Relaxed surfaces of ZnCd2S3 (Cmc21)

Miller indices refer to the conventional cell with roughly a = 12.1 Å, b = 7.0 Å, c = 6.6 Å. A slab's termination, or an adsorbate's site, needn't be the most stable one. Unless it was free, the lattice is the bulk crystal's, which may come from another functional.

A (110) slab (8 Cd, 12 S and 4 Zn atoms), relaxed in r2SCAN:
24
Lattice="6.5686 0 0 0 7.005 0 0 0 24.7544" pbc="T T F"
S 5.587 4.821 7.104
S 2.56 2.355 7.171
Cd 0.21 2.769 7.731
Zn 3.51 4.301 7.758
S 2.478 5.723 9.237
Cd 6.477 5.836 9.226
Cd 3.221 1.163 9.286
S 5.776 1.254 9.483
S 5.773 4.535 11.336
S 2.295 2.226 11.448
Zn 6.51 2.311 11.446
Cd 3.219 4.6 11.417
Zn 3.226 1.182 13.308
S 5.579 1.266 13.307
Cd 6.503 5.898 13.337
S 2.489 5.962 13.418
S 2.492 2.238 15.272
Cd 6.505 2.33 15.468
Cd 3.193 4.662 15.528
S 5.762 4.775 15.517
Cd 3.495 0.723 17.023
Zn 0.226 6.196 16.996
S 5.845 1.138 17.583
S 2.303 5.677 17.65

A (100) slab (8 Cd, 12 S and 4 Zn atoms), relaxed in r2SCAN with the first 8 atoms held:
24
Lattice="6.5686 0 0 0 7.0083 0 0 0 24.6106" pbc="T T F"
Cd 3.277 2.309 11.277
Cd 6.561 4.7 11.277
S 5.823 2.266 11.355
S 2.539 4.742 11.355
S 2.336 1.018 13.256
Zn 6.559 1.124 13.256
Zn 3.274 5.884 13.256
S 5.62 5.991 13.256
S 5.638 2.413 7.095
S 2.354 4.595 7.095
Zn 3.494 2.751 7.661
Zn 0.21 4.257 7.661
S 2.523 1.245 9.092
Cd 6.526 1.202 9.114
Cd 3.242 5.806 9.114
S 5.807 5.763 9.092
S 5.809 2.247 15.159
S 2.525 4.761 15.159
Cd 3.241 2.317 15.288
Cd 6.526 4.692 15.288
Cd 0.292 0.795 16.933
Cd 3.576 6.213 16.933
S 2.594 1.374 17.535
S 5.879 5.635 17.535

A (010) slab (12 Cd, 18 S and 6 Zn atoms), relaxed in r2SCAN:
36
Lattice="6.5686 0 0 0 12.1312 0 0 0 22.8571" pbc="T T F"
S 5.622 0 7.052
S 5.876 4.174 7.214
S 5.876 7.957 7.214
Zn 3.588 0 7.894
Cd 3.567 4.07 7.923
Cd 3.567 8.061 7.923
Cd 6.458 1.994 8.321
Cd 6.458 10.137 8.321
Zn 6.45 6.066 8.4
S 2.469 1.894 8.507
S 2.469 10.238 8.507
S 2.27 6.066 8.698
S 5.533 6.066 10.617
S 5.748 1.898 10.835
S 5.748 10.233 10.835
Zn 3.186 6.066 10.888
Cd 3.197 1.978 10.987
Cd 3.197 10.153 10.987
Cd 6.482 4.087 11.87
Cd 6.482 8.044 11.87
Zn 6.47 0 11.969
S 2.463 4.168 12.022
S 2.463 7.964 12.022
S 2.248 0 12.24
S 5.554 0 14.159
S 5.754 4.172 14.35
S 5.754 7.959 14.35
Zn 3.166 0 14.457
Cd 3.174 4.072 14.536
Cd 3.174 8.06 14.536
Cd 0.282 1.996 14.934
Cd 0.282 10.135 14.934
Zn 0.304 6.066 14.963
S 2.592 1.891 15.643
S 2.592 10.24 15.643
S 2.338 6.066 15.805

A (310) slab (12 Cd, 18 S and 6 Zn atoms), relaxed in r2SCAN:
36
Lattice="6.5686 0 0 0 12.1368 0 0 0 22.8326" pbc="T T F"
S 2.6 2.025 7.001
S 2.6 6.191 7.203
S 2.335 9.973 7.255
Cd 0.332 1.99 7.835
Cd 0.286 6.165 7.905
Zn 0.245 10.055 7.96
Zn 3.152 8.113 8.345
Cd 3.174 12.091 8.302
Cd 3.19 4.045 8.375
S 5.557 8.221 8.487
S 5.752 12.004 8.495
S 5.757 4.047 8.685
S 2.435 8.072 10.623
S 2.464 0.131 10.814
S 2.272 3.899 10.821
Zn 6.489 4 10.934
Cd 6.456 8.083 10.916
Cd 6.483 0.05 10.97
Zn 3.205 2.055 11.899
Cd 3.198 6.006 11.863
Cd 3.172 10.109 11.917
S 5.556 2.156 12.011
S 5.748 5.924 12.019
S 5.719 10.12 12.209
S 2.473 2.009 14.148
S 2.468 6.188 14.338
S 2.273 9.971 14.346
Cd 6.475 2.01 14.458
Cd 6.458 6.101 14.531
Zn 6.436 10.079 14.488
Zn 3.53 8.137 14.873
Cd 3.57 12.027 14.928
Cd 3.616 4.066 14.998
S 5.619 8.22 15.577
S 5.884 12.001 15.629
S 5.884 4.031 15.832
